Relaxed structures: amorphous Al58Lu29Si13 oxide

A learned potential made each cell by melting and quenching, and DFT then relaxed it at 0 K.

A cell of the glass, with its volume free (Al23Lu11O61Si5), relaxed in r2SCAN+rVV10:
100
Lattice="10.8944 0 0 0 10.8944 0 0 0 10.8944" pbc="T T T"
Al 9.85 1.403 0.019
O 10.749 10.773 0.124
O 8.154 1.326 0.281
O 4.432 10.237 0.428
O 2.525 1.264 0.453
Lu 6.64 10.811 0.544
O 5.591 4.876 0.809
Lu 7.627 5.668 0.753
Al 10.386 4.432 0.905
Al 1.549 10.735 1.008
O 10.556 2.561 1.293
Al 2.128 6.011 1.614
Lu 2.081 2.889 1.721
O 3.188 4.673 1.745
O 8.914 4.648 1.981
O 4.465 7.816 1.985
O 2.442 9.511 2.029
O 0.471 5.457 2.077
Al 4.354 9.664 2.149
Al 4.89 4.177 2.291
O 6.171 9.784 2.312
O 4.161 2.541 2.442
O 0.847 0.694 2.466
O 6.91 6.701 2.509
Si 10.614 1.792 2.839
O 2.074 6.978 3.042
O 6.507 3.562 3.068
Si 5.398 7.025 3.096
O 9.117 1.448 3.186
Al 1.983 8.637 3.503
O 4.08 10.886 3.51
O 4.851 5.527 3.564
Al 4.892 1.585 3.686
Al 7.682 2.327 3.699
Al 0.438 6.494 3.697
O 0.57 2.863 3.755
O 0.224 8.435 3.821
O 6.549 1.046 3.935
Lu 7.884 5.243 3.912
Lu 6.731 9.824 4.338
O 9.706 6.22 4.417
O 5.57 7.93 4.44
O 8.691 9.285 4.662
O 2.938 8.887 4.932
Si 10.227 9.182 5.009
O 8.252 3.259 5.059
O 4.397 2.144 5.247
Al 3.599 10.472 5.154
O 0.061 10.57 5.34
Al 0.831 3.337 5.453
O 1.12 6.383 5.456
O 2.44 4.022 5.647
Lu 4.728 4.354 5.575
O 6.76 5.303 5.79
O 5.169 10.254 5.974
Al 10.328 6.168 6.077
O 10.616 4.441 6.289
O 10.411 8.158 6.351
O 2.661 0.182 6.512
Al 7.48 3.866 6.506
Lu 4.558 8.002 6.462
Al 0.884 0.468 6.61
Al 2.172 5.501 6.575
O 3.842 6.028 6.639
O 0.606 2.15 6.742
Lu 4.993 1.274 7.14
O 6.022 3.138 7.191
O 6.364 8.313 7.643
O 9.344 6.495 7.659
O 8.533 3.97 7.92
Si 9.751 8.116 7.887
O 8.808 9.399 7.94
O 6.89 0.652 8.025
O 1.518 5.176 8.213
Al 7.169 9.859 8.186
O 0.87 10.564 8.169
Lu 10.73 3.562 8.304
O 3.488 8.762 8.291
Al 2.659 10.308 8.281
O 3.692 0.714 8.819
Al 8.453 5.447 8.938
O 10.722 8.199 9.158
O 9.749 1.992 9.3
Lu 7.421 2.356 9.309
Al 6.523 7.74 9.303
O 6.714 4.632 9.55
O 3.86 4.457 9.639
Al 0.346 9.773 9.64
Al 2.211 5.092 9.825
O 7.927 6.901 9.818
O 5.174 6.766 9.889
O 6.736 9.386 9.881
Si 5.231 5.097 10.118
O 9.454 4.817 10.284
O 1.981 9.736 10.298
Al 4.034 0.927 10.512
O 5.617 1.655 10.518
Lu 3.548 8.287 10.455
O 1.111 4.067 10.769
O 2.315 6.579 10.841

A cell of the glass, with its volume free (Al22Lu12O61Si5), relaxed in r2SCAN+rVV10:
100
Lattice="10.5972 0 0 0 10.5972 0 0 0 10.5972" pbc="T T T"
Al 10.147 0.409 0.196
O 3.777 2.055 0.159
Al 2.39 1.009 0.439
O 6.36 2.64 0.433
O 6.275 7.743 0.357
O 8.945 7.754 0.544
Al 5.373 9.26 0.505
O 2.123 4.732 0.587
O 0.759 1.691 0.702
O 4.235 6.263 0.928
Al 0.868 3.552 1.094
O 0.536 9.552 1.057
O 8.835 0.209 1.338
Lu 5.827 4.728 1.321
Si 2.714 5.952 1.445
O 1.85 7.318 1.406
O 7.722 5.617 1.633
Al 7.546 7.353 1.571
O 10.168 4.594 1.667
Lu 5.028 1.638 1.887
O 2.913 0.463 2.118
O 4.958 9.842 2.112
Al 1.004 8.477 2.372
O 1.688 3.16 2.699
O 4.665 3.511 2.683
Si 8.658 0.459 2.884
O 3.014 5.563 3.022
O 7.095 1.065 3.084
O 10.304 7.657 3.13
O 6.918 7.895 3.073
Si 3.481 9.694 3.087
Lu 9.743 5.451 3.537
O 3.772 8.094 3.518
O 9.697 1.486 3.589
O 1.787 9.539 3.577
Al 3.116 3.824 3.654
Lu 1.356 1.372 3.796
O 8.58 9.765 3.912
Lu 6.247 9.741 4.055
O 5.671 5.827 4.276
Al 3.939 6.486 4.284
Al 9.538 8.369 4.538
O 4.075 10.398 4.458
O 3.084 2.322 4.613
O 0.897 5.508 4.687
Al 6.934 6.979 4.651
Lu 7.868 2.186 4.932
O 8.628 6.913 4.872
O 8.734 4.097 4.968
O 3.681 4.876 5.292
O 5.906 2.949 5.453
O 6.223 8.26 5.616
Al 5.529 4.605 5.665
O 6.346 0.452 5.768
O 0.018 8.918 5.789
Lu 2.193 9.102 5.817
Lu 4.396 1.409 5.973
O 3.782 7.245 6.085
O 1.569 0.564 6.157
O 0.915 3.363 6.213
Si 0.708 4.962 6.174
O 6.998 5.463 6.515
O 8.742 1.226 6.591
Al 8.599 4.732 6.629
O 10.034 5.589 6.934
Al 5.061 8.279 6.884
Al 3.52 5.681 7.04
Al 1.636 2.076 7.128
Al 7.238 0.563 7.243
O 1.794 5.628 7.217
O 4.079 9.698 7.305
O 4.951 4.732 7.447
Lu 10.09 10.337 7.355
O 3.301 2.321 7.663
O 7.921 9.636 7.676
O 8.63 3.55 7.98
O 1.794 8.514 7.963
O 0.275 1.734 8.225
Al 6.441 5.719 8.23
O 5.718 7.42 8.303
O 6.35 1.582 8.443
Al 1.634 6.835 8.531
O 3.338 6.419 8.801
Al 3.077 9.467 8.802
Si 9.725 2.731 8.853
O 7.974 6.263 8.951
Lu 4.753 3.027 9.093
Lu 7.707 8.39 9.31
O 9.875 9.689 9.485
O 2.223 0.078 9.616
O 0.344 6.905 9.681
O 8.905 1.59 9.783
O 5.641 5.128 9.77
O 10.482 3.757 9.853
Al 4.687 6.884 9.889
O 4.095 8.686 10.045
Al 7.148 1.365 10.066
Lu 9.366 5.513 10.45
O 6.546 10.342 10.423
Al 10.495 8.385 10.5

A cell of the glass, with its volume free (Al23Lu11O61Si5), relaxed in r2SCAN+rVV10:
100
Lattice="10.5377 0 0 0 10.5377 0 0 0 10.5377" pbc="T T T"
O 4.208 0.049 0.153
Al 9.314 6.282 0.181
O 0.271 0.076 0.256
Al 4.639 6.94 0.485
O 7.161 3.083 0.67
O 2.317 3.643 0.867
O 0.033 5.356 0.935
O 4.643 2.845 0.965
O 5.864 8.195 1.006
Al 9.266 0.139 1.117
Al 5.789 4.276 1.093
Lu 0.249 3.119 1.155
O 3.323 8.072 1.2
O 8.077 6.424 1.42
O 4.333 5.511 1.493
Al 4.64 9.483 1.505
O 9.199 1.737 1.831
Al 7.442 8.03 1.825
O 5.959 0.179 1.983
O 0.849 7.788 2.054
O 8.802 9.246 2.144
Al 7.95 3.008 2.229
Al 3.009 4.614 2.176
Lu 3.522 1.625 2.444
Al 0.342 6.112 2.493
O 1.337 1.581 2.636
O 6.644 4.477 2.638
Al 2.392 8.494 2.822
O 3.448 9.952 2.774
O 9.177 4.167 2.893
O 1.703 5.289 3.129
Al 7.985 5.732 3.306
Al 9.89 8.518 3.438
O 3.563 3.568 3.458
O 7.1 7.512 3.491
Al 6.418 0.684 3.598
O 9.636 6.712 3.572
O 0.901 9.552 3.63
O 7.443 2.127 3.73
Si 1.073 0.624 3.909
O 4.926 1.505 4.061
O 2.782 7.538 4.283
Lu 5.613 3.562 4.354
Lu 9.446 2.933 4.719
O 10.268 0.94 4.764
Al 7.279 8.561 4.927
O 9.001 9.001 4.924
O 2.338 0.829 4.98
O 7.414 5.1 4.997
O 6.426 10.12 4.961
O 4.651 5.271 5.133
O 0.933 3.322 5.228
Lu 2.447 4.923 5.187
Si 2.904 7.986 5.83
Lu 4.481 0.63 5.946
Al 6.09 5.906 5.865
Al 1.779 2.119 6.135
O 6.429 7.591 6.134
O 4.046 9.051 6.18
O 1.407 8.408 6.349
Lu 10.358 9.92 6.441
O 5.833 2.695 6.474
O 3.299 2.929 6.457
O 8.863 2.819 6.705
O 0.7 5.422 6.785
O 3.162 6.648 6.77
O 1.054 1.187 7.367
Al 7.296 2.691 7.439
Al 0.641 7.06 7.366
O 9.73 8.011 7.393
O 5.548 5.175 7.517
Al 4.519 3.6 7.56
Lu 5.467 8.442 7.89
Lu 9.979 4.11 8.067
O 4.524 0.043 8.174
O 7.511 9.2 8.339
O 9.682 0.127 8.412
O 7.21 1.253 8.414
O 7.583 4.072 8.514
Al 3.027 6.247 8.516
O 7.028 6.87 8.606
Al 8.612 7.653 8.648
O 3.228 4.518 8.755
Si 6.602 5.328 8.799
Si 8.16 0.034 8.884
O 1.493 7.003 8.94
O 4.921 2.724 9.034
O 9.296 5.869 9.028
O 2.053 9.848 9.076
Al 0.695 1.016 9.16
Si 3.353 0.233 9.295
O 4.26 7.257 9.293
O 2.558 1.665 9.555
O 0.023 2.683 9.601
Al 3.428 3.2 10.027
O 5.905 5.368 10.249
O 9.452 8.015 10.234
Lu 6.072 1.445 10.427
O 7.938 0.115 10.489
Lu 1.063 8.529 10.463

A cell of the glass, with its volume free (Al23Lu11O61Si5), relaxed in r2SCAN+rVV10:
100
Lattice="10.8296 0 0 0 10.8296 0 0 0 10.8296" pbc="T T T"
O 9.037 9.183 0.146
O 9.142 1.488 0.242
O 2.463 4.723 0.229
Si 6.364 5.434 0.229
O 7.936 5.15 0.404
Al 2.738 9.58 0.433
O 0.659 0.046 0.488
Al 9.631 5.01 0.484
O 4.076 8.423 0.501
O 1.295 8.466 0.804
O 5.083 1.926 1.01
O 10.727 6.229 1.187
O 7.428 7.661 1.211
O 5.473 5.707 1.536
O 3.005 0.067 1.577
O 10.077 3.696 1.565
Al 9.309 2.148 1.854
Al 8.528 8.91 1.85
Al 1.282 0.676 2.024
Al 3.713 1.665 2.002
Lu 5.591 8.518 2.031
O 2.074 2.314 2.218
Lu 1.2 4.36 2.246
Al 0.446 7.624 2.197
O 7.259 10.019 2.353
O 10.422 1.097 2.759
O 7.812 2.336 2.773
O 9.962 8.596 2.75
O 1.693 6.713 2.993
Al 5.472 5.756 3.274
Lu 6.198 0.632 3.539
O 4.661 9.871 3.523
O 1.381 10.269 3.459
O 4.443 1.947 3.555
O 5.788 7.359 3.837
O 6.417 4.446 3.907
O 3.927 5.325 4.035
Si 7.543 3.283 4.072
Al 2.993 9.859 4.145
Al 10.737 0.129 4.192
O 0.716 4.362 4.163
Al 2.7 6.596 4.384
O 8.848 3.788 4.807
O 3.17 8.232 4.893
O 6.671 2.275 5.023
Lu 4.639 3.385 5.004
O 3.07 0.349 5.307
O 9.569 10.374 5.31
O 0.605 1.279 5.446
O 6.55 10.511 5.459
Lu 5.33 8.624 5.643
Al 1.129 4.446 5.761
Si 2.137 1.462 5.924
O 2.43 3.111 5.944
O 2.183 5.886 5.974
Al 8.077 9.979 6.066
Al 8.808 4.312 6.446
O 7.696 8.346 6.462
O 4.642 2.195 6.842
O 8.108 5.883 6.766
O 10.564 4.324 6.889
O 10.266 7.526 6.862
Lu 6.602 1.578 7.133
O 1.312 9.647 7.225
Lu 10.483 0.393 7.282
Al 3.402 6.172 7.256
O 4.975 7.04 7.286
Si 8.714 7.319 7.256
O 7.514 3.536 7.383
O 4.381 9.698 7.377
O 8.278 0.143 7.531
O 4.233 4.618 7.464
O 2.258 1.258 7.579
Al 3.374 3.006 7.741
Al 0.848 8.045 7.766
Al 2.829 10.359 7.851
Lu 6.287 5.29 8.083
O 2.331 7.05 8.349
Al 0.073 3.803 8.548
O 1.884 3.919 8.529
O 10.328 2.175 8.568
O 8.411 7.355 8.833
Lu 4.744 8.513 9.189
O 6.396 1.487 9.288
O 10.262 10.618 9.278
O 0.235 8.085 9.389
O 2.925 9.918 9.55
O 3.71 2.7 9.554
Lu 8.001 0.12 9.759
O 10.524 4.982 9.768
O 6.596 9.322 9.819
O 6.167 6.658 9.934
Si 2.336 3.443 10.094
O 5.857 4.201 10.077
Al 10.708 1.313 10.182
Al 5.38 2.493 10.264
Lu 1.333 6.53 10.324
Al 7.63 7.945 10.277
O 1.163 2.477 10.533
Al 10.762 9.401 10.513

A cell of the glass, with its volume free (Al22Lu12O61Si5), relaxed in r2SCAN+rVV10:
100
Lattice="10.867 0 0 0 10.867 0 0 0 10.867" pbc="T T T"
O 10.463 0.216 0.041
Lu 2.896 8.984 0.132
Al 6.178 1.642 0.216
O 0.355 4.708 0.238
Al 4.48 3.679 0.299
Al 8.269 7.126 0.255
Al 1.245 0.553 0.523
O 6.433 3.465 0.678
O 6.771 6.316 0.705
O 3.932 7.138 0.742
Lu 10.408 9.177 0.927
O 6.522 0.141 1.065
O 4.606 2.034 1.229
O 1.235 2.144 1.28
O 8.841 4.529 1.566
Al 7.082 4.777 1.649
O 1.512 10.046 1.618
O 3.863 4.539 1.703
O 9.116 7.464 1.817
O 4.19 9.679 1.841
Al 3.388 6.123 2.093
Si 5.689 10.243 2.203
Lu 10.603 5.477 2.588
O 6.601 8.921 2.645
O 1.686 6.482 2.689
O 9.436 9.903 2.896
Al 4.629 2.154 2.958
Al 8.295 8.569 2.96
Al 1.339 2.206 3.054
O 6.674 5.298 3.265
O 5.245 0.475 3.38
O 0.461 3.631 3.462
Lu 2.885 10.437 3.496
O 2.986 1.949 3.642
O 3.997 6.674 3.689
O 0.847 0.649 3.773
Al 10.142 0.028 4.154
O 5.172 3.156 4.324
Al 2.349 6.984 4.283
O 9.795 5.615 4.515
Lu 5.849 7.248 4.524
O 8.135 7.98 4.598
Al 6.477 4.281 4.671
O 2.34 8.683 4.664
O 9.424 1.524 4.779
O 7.729 3.157 5.135
Lu 10.174 3.67 5.272
O 5.942 9.21 5.302
O 3.735 0.026 5.632
O 1.835 5.981 5.6
O 9.807 9.923 5.645
O 7.353 0.236 5.678
Si 8.092 1.686 5.723
Al 7.719 9.324 5.738
Lu 3.774 2.277 5.86
O 6.558 5.627 5.892
Lu 8.863 6.554 6.223
Al 5.492 10.719 6.156
O 1.237 3.52 6.5
O 3.692 4.367 6.703
Lu 2.944 9.173 6.686
O 5.567 1.553 6.835
Si 2.144 4.934 6.78
O 4.568 7.423 6.935
Si 10.608 10.358 7.03
O 0.034 1.097 7.11
O 9.372 4.667 7.064
O 7.75 8.348 7.197
O 8.39 2.019 7.309
O 1.057 9.542 7.306
O 5.32 9.864 7.746
O 2.824 1.719 7.802
Al 1.172 2.224 7.762
Lu 5.239 5.393 7.799
O 10.025 7.405 7.892
Al 8.362 3.7 8.039
O 6.632 3.771 8.116
O 1.805 5.479 8.236
O 9.493 10.182 8.212
Si 4.967 8.37 8.256
Al 6.302 2.008 8.385
Al 8.866 8.571 8.534
O 3.501 8.601 8.946
O 5.849 7.396 9.226
Lu 9.454 1.2 9.34
O 0.616 2.39 9.408
Lu 0.365 6.505 9.366
Al 3.335 1.629 9.483
O 5.037 1.901 9.619
O 9.067 3.358 9.586
O 7.355 1.333 9.676
O 4.828 5.005 9.919
O 9.168 6.023 10.124
O 2.577 0.281 10.292
O 2.959 3.183 10.279
O 8.652 8.609 10.282
Al 5.256 6.504 10.666
O 0.947 8.017 10.687
Al 1.323 3.295 10.762
Al 9.464 4.46 10.812

A cell of the glass, with its volume free (Al23Lu11O61Si5), relaxed in r2SCAN+rVV10:
100
Lattice="10.6531 0 0 0 10.6531 0 0 0 10.6531" pbc="T T T"
Lu 6.507 6.695 0.005
O 4.295 6.549 0.092
Lu 2.614 0.677 0.333
O 8.99 4.356 0.48
O 10.204 7.397 0.615
Lu 9.803 9.588 0.583
O 5.914 4.399 0.663
O 9.011 1.305 0.991
Al 4.302 3.675 1.116
Al 6.129 9.416 1.24
O 4.264 1.929 1.259
O 4.296 9.886 1.3
Al 7.528 4.262 1.389
O 7.903 8.957 1.477
O 0.396 3.798 1.605
Lu 2.892 7.949 1.617
O 1.714 9.707 1.563
O 7.736 6.03 1.849
O 5.873 7.735 1.983
Lu 10.105 5.855 2.119
O 6.414 0.269 2.219
O 2.94 4.014 2.192
Al 4.736 0.641 2.303
O 1.636 1.569 2.335
Si 1.552 3.184 2.533
O 1.443 6.53 2.515
O 7.409 3.145 2.708
Al 7.669 7.641 2.664
O 10.114 10.195 2.664
Al 1.154 10.641 2.915
Lu 8.288 0.914 2.966
Al 5.286 6.849 3.371
O 9.275 7.669 3.447
O 4.989 5.131 3.538
O 3.701 7.476 3.578
O 3.937 0.479 3.822
O 1.216 3.634 4.036
Lu 2.609 5.565 3.951
Al 7.924 3.649 4.272
O 9.177 4.9 4.257
O 6.769 7.137 4.31
Al 10.011 9.166 4.26
O 1.125 9.988 4.552
O 8.772 2.237 4.725
O 8.858 10.378 4.788
O 6.057 9.685 4.896
Si 4.781 10.601 5.103
Al 5.13 4.681 5.211
Lu 8.627 6.659 5.375
O 6.613 3.764 5.528
O 3.713 3.757 5.653
O 10.138 8.092 5.748
Lu 10.639 3.938 5.761
O 5.02 1.362 5.932
O 1.533 5.52 5.883
O 3.773 9.578 5.934
Al 9.073 0.986 6.01
Al 2.168 10.254 5.967
O 4.421 6.054 6.104
Lu 5.502 8.055 6.296
O 10.427 1.972 6.578
Al 6.289 2.351 6.642
O 2.425 1.162 6.677
Al 3.615 2.408 6.814
Al 2.947 5.081 6.818
O 7.63 1.377 7.064
O 8.934 5.079 7.051
O 7.259 6.997 7.069
Al 10.356 8.847 7.265
O 1.302 9.617 7.341
O 9.252 10.184 7.346
O 2.295 3.476 7.68
O 6.098 9.772 7.751
O 5.134 2.873 7.87
Si 7.836 5.793 8.04
Al 7.649 10.51 8.016
Lu 0.81 1.444 8.289
O 4.395 7.817 8.329
O 2.937 5.684 8.527
O 0.108 7.972 8.706
O 6.542 5.084 8.771
Al 1.688 9.19 9.045
Al 4.917 9.403 8.997
O 3.339 10.2 9.231
O 8.533 6.506 9.333
O 9.657 2.366 9.406
Al 2.271 4.107 9.36
Si 3.528 6.923 9.378
Al 5.711 3.614 9.455
O 8.173 0.076 9.67
O 0.606 5.017 9.722
Al 10.3 6.593 9.716
O 0.764 10.482 9.849
O 6.991 2.436 9.957
O 3.926 3.785 10.032
O 2.327 7.841 9.993
O 1.508 2.603 10.097
Si 8.383 1.635 10.174
O 6.01 8.815 10.231
Al 10.479 3.541 10.56
